Relaxed structures from a DFT study of the etch step (*Si)Si(OH)3 + OH(g) → *Si• + Si(OH)4(g) (OH• breaking the last Si-Si back bond; once the site has reacted with 2 H2O) on Si(100)-(2×1), with one H on each dimer atom

They can include metastable forms and reference structures, such as a clean host or a free molecule. Learned potentials proposed many of the starting structures, and made any amorphous part.

A slab (H28O3Si56), relaxed in r2SCAN+rVV10 with the first 32 atoms held:
87
Lattice="10.8715 0 0 0 10.8715 0 0 0 22.5" pbc="T T F"
H 0.806 0.806 6.005
H 6.239 0.804 6
H 1.912 1.912 6.005
H 7.35 1.914 6
H 3.524 3.524 6.005
H 8.957 3.522 6
H 4.63 4.63 6.005
H 10.068 4.632 6
H 0.804 6.239 6
H 6.242 6.242 6.005
H 7.348 7.348 6.005
H 1.914 7.35 6
H 3.522 8.957 6
H 8.959 8.959 6.005
H 4.632 10.068 6
H 10.066 10.066 6.005
Si 0 0 6.928
Si 5.436 0 6.928
Si 2.718 2.718 6.928
Si 8.154 2.718 6.928
Si 0 5.436 6.928
Si 5.436 5.436 6.928
Si 2.718 8.154 6.928
Si 8.154 8.154 6.928
Si 4.077 1.359 8.287
Si 9.513 1.359 8.287
Si 1.359 4.077 8.287
Si 6.795 4.077 8.287
Si 4.077 6.795 8.287
Si 9.513 6.795 8.287
Si 1.359 9.513 8.287
Si 6.795 9.513 8.287
Si 8.13 0.021 9.64
Si 0.001 2.734 9.648
Si 5.448 2.692 9.645
Si 8.177 5.414 9.621
Si 2.692 5.457 9.646
Si 0.026 8.12 9.64
Si 5.414 8.169 9.64
Si 2.728 0.006 9.665
Si 4.08 4.087 10.93
Si 6.817 6.793 10.904
Si 9.523 9.514 10.903
Si 1.4 1.426 11.001
Si 9.51 4.073 11.033
Si 6.78 1.348 11.075
Si 1.344 6.775 11.091
Si 4.054 9.493 11.063
Si 5.474 5.419 12.214
Si 8.154 8.162 12.225
Si 0.017 10.866 12.217
Si 8.175 2.714 12.427
Si 2.758 2.83 12.381
Si 10.817 5.419 12.466
Si 2.707 8.134 12.48
Si 5.404 10.845 12.456
Si 9.54 1.23 13.671
Si 6.78 4.14 13.689
Si 4.21 6.73 13.662
Si 9.419 6.872 13.722
Si 6.833 9.415 13.707
Si 1.274 9.571 13.72
Si 4.017 1.4 13.757
Si 1.298 4.035 13.83
H 3.563 5.628 14.425
Si 2.189 0.483 14.949
Si 0.426 2.122 14.905
Si 5.942 7.629 14.949
Si 10.32 8.685 14.917
Si 8.604 10.356 14.912
Si 5.503 2.7 15.029
Si 7.651 5.937 14.95
O 1.958 6.806 15.737
H 6.435 1.805 15.775
Si 1.565 5.215 15.857
H 4.814 3.502 16.086
H 0.026 2.427 16.316
H 8.014 5.553 16.345
H 1.409 7.374 16.292
H 5.541 8.018 16.331
H 10.647 8.367 16.344
H 8.257 10.753 16.309
H 2.532 0.115 16.354
O 0.051 5.28 16.495
H 3.351 4.077 16.649
H 10.569 4.457 16.844
O 2.481 4.388 16.924

A slab (H25Si55, net moment 1 μB), relaxed in r2SCAN+rVV10 with the first 32 atoms held:
80
Lattice="10.8715 0 0 0 10.8715 0 0 0 22.5" pbc="T T F"
H 0.806 0.806 6.006
H 6.239 0.804 6
H 1.912 1.912 6.006
H 7.35 1.914 6
H 3.524 3.524 6.006
H 8.957 3.522 6
H 4.63 4.63 6.006
H 10.068 4.632 6
H 0.804 6.239 6
H 6.242 6.242 6.006
H 7.348 7.348 6.006
H 1.914 7.35 6
H 3.522 8.957 6
H 8.959 8.959 6.006
H 4.632 10.068 6
H 10.066 10.066 6.006
Si 0 0 6.928
Si 5.436 0 6.928
Si 2.718 2.718 6.928
Si 8.154 2.718 6.928
Si 0 5.436 6.928
Si 5.436 5.436 6.928
Si 2.718 8.154 6.928
Si 8.154 8.154 6.928
Si 4.077 1.359 8.287
Si 9.513 1.359 8.287
Si 1.359 4.077 8.287
Si 6.795 4.077 8.287
Si 4.077 6.795 8.287
Si 9.513 6.795 8.287
Si 1.359 9.513 8.287
Si 6.795 9.513 8.287
Si 8.132 0.024 9.643
Si 5.461 2.694 9.645
Si 10.863 2.739 9.648
Si 8.16 5.419 9.644
Si 2.694 5.461 9.644
Si 0.024 8.13 9.643
Si 5.419 8.163 9.646
Si 2.737 10.859 9.643
Si 1.383 1.377 10.948
Si 4.078 4.08 10.918
Si 9.515 9.515 10.916
Si 6.774 6.774 10.954
Si 6.799 1.36 11.086
Si 9.513 4.08 11.055
Si 1.36 6.799 11.086
Si 4.079 9.513 11.056
Si 0.004 0.008 12.233
Si 8.153 8.153 12.232
Si 2.752 2.754 12.286
Si 5.403 5.403 12.291
Si 8.178 2.726 12.468
Si 10.851 5.44 12.468
Si 2.721 8.18 12.466
Si 5.433 10.852 12.463
Si 9.59 1.279 13.725
Si 4.026 1.405 13.733
Si 1.348 3.969 13.69
Si 6.752 4.133 13.737
Si 4.146 6.775 13.728
Si 9.435 6.874 13.725
Si 6.873 9.435 13.721
Si 1.283 9.597 13.723
H 3.305 5.907 14.613
Si 10.366 8.665 14.94
Si 8.659 10.363 14.941
Si 2.216 0.505 14.952
Si 0.504 2.198 14.964
Si 7.654 5.945 14.953
Si 5.955 7.656 14.956
Si 5.358 2.798 15.074
H 4.489 3.662 15.923
H 6.195 1.964 15.986
H 2.585 0.116 16.346
H 8.036 5.578 16.349
H 5.587 8.043 16.349
H 10.742 8.29 16.336
H 8.283 10.736 16.336
H 0.106 2.566 16.354

A slab (H29O4Si56, net moment 1 μB), relaxed in r2SCAN+rVV10 with the first 32 atoms held:
89
Lattice="10.8715 0 0 0 10.8715 0 0 0 25" pbc="T T F"
H 0.806 0.806 6.005
H 6.239 0.804 6
H 1.912 1.912 6.005
H 7.35 1.914 6
H 3.524 3.524 6.005
H 8.957 3.522 6
H 4.63 4.63 6.005
H 10.068 4.632 6
H 0.804 6.239 6
H 6.242 6.242 6.005
H 7.348 7.348 6.005
H 1.914 7.35 6
H 3.522 8.957 6
H 8.959 8.959 6.005
H 4.632 10.068 6
H 10.066 10.066 6.005
Si 0 0 6.928
Si 5.436 0 6.928
Si 2.718 2.718 6.928
Si 8.154 2.718 6.928
Si 0 5.436 6.928
Si 5.436 5.436 6.928
Si 2.718 8.154 6.928
Si 8.154 8.154 6.928
Si 4.077 1.359 8.287
Si 9.513 1.359 8.287
Si 1.359 4.077 8.287
Si 6.795 4.077 8.287
Si 4.077 6.795 8.287
Si 9.513 6.795 8.287
Si 1.359 9.513 8.287
Si 6.795 9.513 8.287
Si 8.126 0.037 9.644
Si 5.452 2.692 9.644
Si 8.179 5.409 9.623
Si 0.027 8.111 9.63
Si 5.409 8.172 9.639
Si 2.731 0.008 9.657
Si 10.86 2.739 9.659
Si 2.696 5.456 9.65
Si 4.094 4.08 10.94
Si 6.829 6.799 10.903
Si 9.526 9.509 10.877
Si 1.41 1.429 10.991
Si 6.781 1.374 11.093
Si 9.489 4.075 11.062
Si 1.331 6.761 11.088
Si 4.052 9.498 11.059
Si 5.453 5.466 12.192
Si 8.164 8.176 12.214
Si 0.055 10.82 12.176
Si 2.758 2.829 12.383
Si 5.409 10.857 12.442
Si 8.161 2.726 12.488
Si 10.808 5.411 12.485
Si 2.699 8.124 12.453
Si 9.58 1.182 13.596
Si 4.034 1.406 13.738
Si 4.173 6.719 13.653
Si 9.398 6.879 13.72
Si 6.825 9.427 13.681
Si 1.285 9.545 13.712
Si 1.285 4.003 13.841
H 3.478 5.658 14.419
Si 7.337 3.75 14.502
Si 2.222 0.456 14.915
Si 0.44 2.052 14.876
Si 5.875 7.673 14.913
Si 10.324 8.675 14.917
Si 8.614 10.353 14.872
Si 7.611 6.054 15.011
Si 5.329 2.709 15.197
O 8.451 3.289 15.699
H 4.457 3.767 15.79
Si 1.375 5.105 15.921
O 1.882 6.668 15.892
H 8.423 2.373 15.998
H 2.575 0.086 16.317
H 5.746 1.839 16.341
H 0.055 2.315 16.292
H 10.081 4.441 16.31
O 10.673 5.205 16.348
H 5.483 8.081 16.293
H 10.634 8.37 16.348
H 8.262 10.822 16.251
H 8.024 5.989 16.444
H 1.368 7.255 16.458
H 3.084 4.044 16.925
O 2.149 4.223 17.058

A slab (H29O4Si56, net moment 1 μB), relaxed in r2SCAN+rVV10 with the first 32 atoms held:
89
Lattice="10.8715 0 0 0 10.8715 0 0 0 25" pbc="T T F"
H 0.806 0.806 6.005
H 6.239 0.804 6
H 1.912 1.912 6.005
H 7.35 1.914 6
H 3.524 3.524 6.005
H 8.957 3.522 6
H 4.63 4.63 6.005
H 10.068 4.632 6
H 0.804 6.239 6
H 6.242 6.242 6.005
H 7.348 7.348 6.005
H 1.914 7.35 6
H 3.522 8.957 6
H 8.959 8.959 6.005
H 4.632 10.068 6
H 10.066 10.066 6.005
Si 0 0 6.928
Si 5.436 0 6.928
Si 2.718 2.718 6.928
Si 8.154 2.718 6.928
Si 0 5.436 6.928
Si 5.436 5.436 6.928
Si 2.718 8.154 6.928
Si 8.154 8.154 6.928
Si 4.077 1.359 8.287
Si 9.513 1.359 8.287
Si 1.359 4.077 8.287
Si 6.795 4.077 8.287
Si 4.077 6.795 8.287
Si 9.513 6.795 8.287
Si 1.359 9.513 8.287
Si 6.795 9.513 8.287
Si 8.132 0.031 9.634
Si 5.461 2.691 9.643
Si 8.184 5.412 9.644
Si 2.69 5.456 9.644
Si 5.412 8.165 9.636
Si 2.732 10.864 9.645
Si 10.864 2.741 9.65
Si 0.021 8.116 9.65
Si 4.072 4.079 10.917
Si 6.789 6.782 10.918
Si 9.513 9.523 10.9
Si 1.374 1.384 10.963
Si 4.061 9.503 11.05
Si 6.814 1.374 11.083
Si 9.54 4.088 11.08
Si 1.351 6.766 11.104
Si 5.436 5.408 12.239
Si 8.105 8.206 12.2
Si 0.001 10.867 12.23
Si 2.771 2.727 12.273
Si 5.423 10.864 12.421
Si 8.202 2.74 12.473
Si 10.832 5.456 12.54
Si 2.697 8.152 12.454
Si 9.605 1.277 13.722
Si 4.039 1.405 13.711
Si 6.778 4.172 13.72
Si 4.136 6.73 13.654
Si 9.353 6.936 13.687
Si 6.808 9.449 13.7
Si 1.27 9.562 13.712
H 3.376 5.674 14.399
Si 0.531 4.362 14.607
Si 2.286 0.426 14.922
Si 7.596 6.016 14.948
Si 5.863 7.669 14.928
Si 10.297 8.705 14.911
Si 8.6 10.389 14.905
Si 0.549 2.041 15.038
Si 5.526 2.671 15.01
O 9.859 4.444 15.316
H 6.469 1.732 15.685
O 2.084 7.096 16.018
H 4.835 3.367 16.133
H 9.911 4.717 16.244
H 2.678 0.017 16.305
Si 1.674 5.537 16.327
H 5.46 8.083 16.303
H 10.586 8.358 16.337
H 8.245 10.759 16.307
H 7.894 5.737 16.382
H 0.116 2.07 16.474
H 3.611 4.363 16.552
H 1.632 7.749 16.561
O 2.87 4.709 17.06
O 0.473 5.576 17.472
H 0.667 5.078 18.271
